Relaxed point defects in HoPrAl4 (P6/mmm)

Each is one defect in a periodic cell, named by the atoms that it adds and removes. Nearby atoms may have rearranged, and its site needn't be the most stable one. Unless it was free, the lattice is the bulk crystal's, which may come from another functional.

One interstitial H atom (Al12HHo3Pr3), relaxed in r2SCAN with the lattice free:
19
Lattice="0 -0.0001 7.43 6.7907 3.9206 0 -6.7907 3.9206 0" pbc="T T T"
Al -4.476 5.196 1.592
Al 0.036 2.591 1.661
Al 0.051 5.196 1.699
Al 4.578 5.196 1.699
Al -2.197 6.511 1.661
Al 2.315 6.485 1.661
Pr 2.315 3.84 3.672
Pr -6.697 3.913 3.672
Pr -2.255 3.913 3.672
H -4.476 5.196 3.672
Al 0.051 5.196 5.644
Al 4.578 5.196 5.644
Al 0.036 2.591 5.682
Al -2.197 6.511 5.682
Al 2.315 6.485 5.682
Al -4.476 5.196 5.751
Ho -2.201 3.882 7.387
Ho 2.315 3.902 7.387
Ho 0.04 7.803 7.387
